Relaxed structures: Fm-3m YSb(100) on F-43m GaSb(100)

2 cells of YSb(100) on 2 of GaSb(100), with [010] along [001]; the film is strained by −1.3% and −1.3% in the plane and +0.5% along its normal. The learned potential PET-MAD placed the film on the substrate, for up to three pairs of terminations. DFT then relaxed up to 6 Å on each side of the interface, with the rest of the substrate held and the rest of the film rigid, and the same atoms of each slab alone.

The interface (16 Ga, 24 Sb and 8 Y atoms), relaxed in r2SCAN+rVV10:
48
Lattice="4.3202 4.3202 0 -4.3202 4.3202 0 0 0 48" pbc="T T F"
Ga -4.312 4.32 6.964
Sb -1.821 4.32 7.08
Sb 1.836 4.323 7.084
Ga -2.161 2.16 8.69
Ga 2.159 2.159 8.687
Sb 0 2.151 10.261
Sb -0.001 6.491 10.261
Ga 0 0 11.78
Ga 0 4.32 11.78
Sb -2.16 4.32 13.307
Sb 2.16 4.32 13.307
Ga -2.16 2.16 14.835
Ga 2.16 2.16 14.835
Sb 0 2.16 16.362
Sb 0 6.48 16.362
Ga 0 0 17.889
Ga 0 4.32 17.889
Sb -2.16 4.32 19.417
Sb 2.16 4.32 19.417
Ga -2.16 2.16 20.944
Ga 2.16 2.16 20.944
Sb 0 2.16 22.472
Sb 0 6.48 22.472
Ga 0 0 23.999
Ga 0 4.32 23.999
Sb -2.145 4.32 25.512
Sb 2.146 4.32 25.513
Ga -2.159 2.16 27.055
Ga -2.159 6.48 27.055
Sb 0.002 1.877 28.58
Sb 0.001 6.766 28.579
Ga 0.005 4.322 29.52
Sb -2.094 4.322 31.54
Sb 2.104 4.322 31.54
Y 0.005 2.099 31.728
Y 0.005 6.545 31.728
Y -2.122 4.321 34.713
Y 2.135 4.321 34.713
Sb 0.006 2.124 34.784
Sb 0.006 6.519 34.783
Sb -2.155 4.324 37.807
Sb 2.165 4.324 37.807
Y 0.006 2.163 37.893
Y 0.006 6.483 37.893
Y -2.158 4.326 40.804
Y 2.163 4.326 40.804
Sb 0.003 2.165 41.072
Sb 0.003 6.485 41.072

The strained slab of Fm-3m YSb(100) alone (8 Sb and 8 Y atoms), relaxed in r2SCAN+rVV10:
16
Lattice="4.3202 4.3202 0 -4.3202 4.3202 0 0 0 23.04" pbc="T T F"
Sb -2.155 4.32 6.751
Sb 2.165 4.32 6.751
Y 0.005 2.16 6.997
Y 0.005 6.48 6.997
Y -2.153 4.317 9.919
Y 2.167 4.317 9.919
Sb 0.007 2.157 10.012
Sb 0.007 6.478 10.012
Sb -2.151 4.313 13.025
Sb 2.17 4.313 13.025
Y 0.011 2.152 13.111
Y 0.011 6.473 13.111
Y -2.153 4.315 16.022
Y 2.167 4.315 16.022
Sb 0.008 2.154 16.29
Sb 0.008 6.475 16.29

The interface (16 Ga, 24 Sb and 8 Y atoms), relaxed in r2SCAN+rVV10:
48
Lattice="4.3202 4.3202 0 -4.3202 4.3202 0 0 0 50.4" pbc="T T F"
Sb 2.071 4.321 7.287
Ga 2.164 2.728 9.272
Ga 2.168 5.904 9.275
Sb 0.003 2.159 10.696
Sb 0.004 6.491 10.692
Ga -4.298 4.324 12.247
Ga -0.023 4.326 12.236
Sb -2.16 4.32 13.776
Sb 2.16 4.32 13.776
Ga -2.16 2.16 15.303
Ga 2.16 2.16 15.303
Sb 0 2.16 16.831
Sb 0 6.48 16.831
Ga 0 0 18.358
Ga 0 4.32 18.358
Sb -2.16 4.32 19.886
Sb 2.16 4.32 19.886
Ga -2.16 2.16 21.413
Ga 2.16 2.16 21.413
Sb 0 2.16 22.941
Sb 0 6.48 22.941
Ga 0 0 24.468
Ga 0 4.32 24.468
Sb -2.16 4.32 25.995
Sb 2.16 4.32 25.995
Ga 2.166 2.186 27.522
Ga 2.167 6.455 27.522
Sb 0.005 2.014 29.061
Sb 0.005 6.624 29.06
Sb -0.555 4.319 30.642
Ga -3.848 4.319 30.865
Ga 2.162 4.318 31.504
Sb 2.032 2.182 33.572
Sb 2.032 6.454 33.572
Y 4.224 4.318 33.832
Y -0.157 4.318 33.852
Y 2.023 2.176 36.78
Y 2.023 6.459 36.78
Sb -0.157 4.317 36.863
Sb 4.204 4.317 36.871
Sb 2.023 2.157 39.879
Sb 2.023 6.477 39.879
Y -0.136 4.316 39.965
Y 4.184 4.316 39.965
Y 2.021 2.159 42.876
Y 2.021 6.479 42.876
Sb -0.139 4.318 43.144
Sb 4.181 4.318 43.144
